Relaxed surfaces of TaAlGe (P3212)

Miller indices refer to the conventional cell with roughly a = 5.0 Å, c = 6.7 Å. A slab's termination, or an adsorbate's site, needn't be the most stable one. Unless it was free, the lattice is the bulk crystal's, which may come from another functional.

A (21-31) slab (21 Al, 21 Ge and 21 Ta atoms), relaxed in r2SCAN with the first 24 atoms held:
63
Lattice="8.4304 0 0 -1.15 10.9019 0 0 0 25.8289" pbc="T T F"
Al 4.741 9.263 10.991
Al 4.368 4.424 11.162
Ta -0.107 6.106 11.238
Ta 2.912 2.049 11.616
Ta 3.325 6.893 11.575
Ge 6.891 3.739 11.756
Ge 1.846 4.467 12.067
Ge 0.306 10.527 12.184
Al 5.451 1.361 12.275
Al 0.373 2.047 12.569
Al 7.28 8.109 12.74
Ta 2.805 9.791 12.816
Ta 5.824 5.734 13.193
Ta 6.237 10.578 13.153
Ge 1.372 7.424 13.333
Ge 4.758 8.152 13.645
Ge 4.368 3.311 13.761
Al -0.067 5.046 13.853
Al 3.285 5.732 14.147
Al 2.912 0.892 14.318
Ta 6.867 2.574 14.394
Ta 1.869 3.362 14.731
Ta 0.306 9.419 14.771
Ge 5.434 0.207 14.911
Ge 7.214 10.096 7.347
Al 3.751 1.029 7.832
Al 7.71 1.698 8.148
Ta 1.28 9.602 8.114
Al 5.867 7.821 8.21
Ta 4.86 10.464 8.466
Ge -0.035 7.358 8.641
Ta 4.363 5.557 8.688
Ge 3.298 7.99 8.698
Ge 2.931 3.293 9.068
Al 6.876 4.906 9.1
Al 1.469 0.754 9.547
Al 1.853 5.693 9.456
Ta 5.439 2.45 9.595
Ta 0.421 3.214 10.08
Ta 7.263 9.313 10.07
Ge 3.988 0.011 10.217
Ge 7.357 0.804 10.584
Ge 5.832 6.851 10.661
Al 1.39 8.565 10.669
Ge 0.36 0.914 15.14
Ge 7.315 7.027 15.216
Al 2.932 8.795 15.377
Al 6.157 9.342 15.612
Al 5.781 4.524 15.853
Ta 1.391 6.346 16.135
Ta 4.267 2.117 16.335
Ta 4.868 6.983 16.357
Ge -0.065 4.056 16.481
Ge 3.363 4.618 16.798
Al 6.906 1.78 17.108
Al 1.458 2.089 17.144
Ge 1.686 10.743 17.085
Al 0.215 8.388 17.391
Ta 4.466 10.195 17.467
Ta 7.192 6.089 17.68
Ta -1.069 10.649 17.674
Ge 2.798 8.151 17.841
Ge 6.231 8.328 18.454
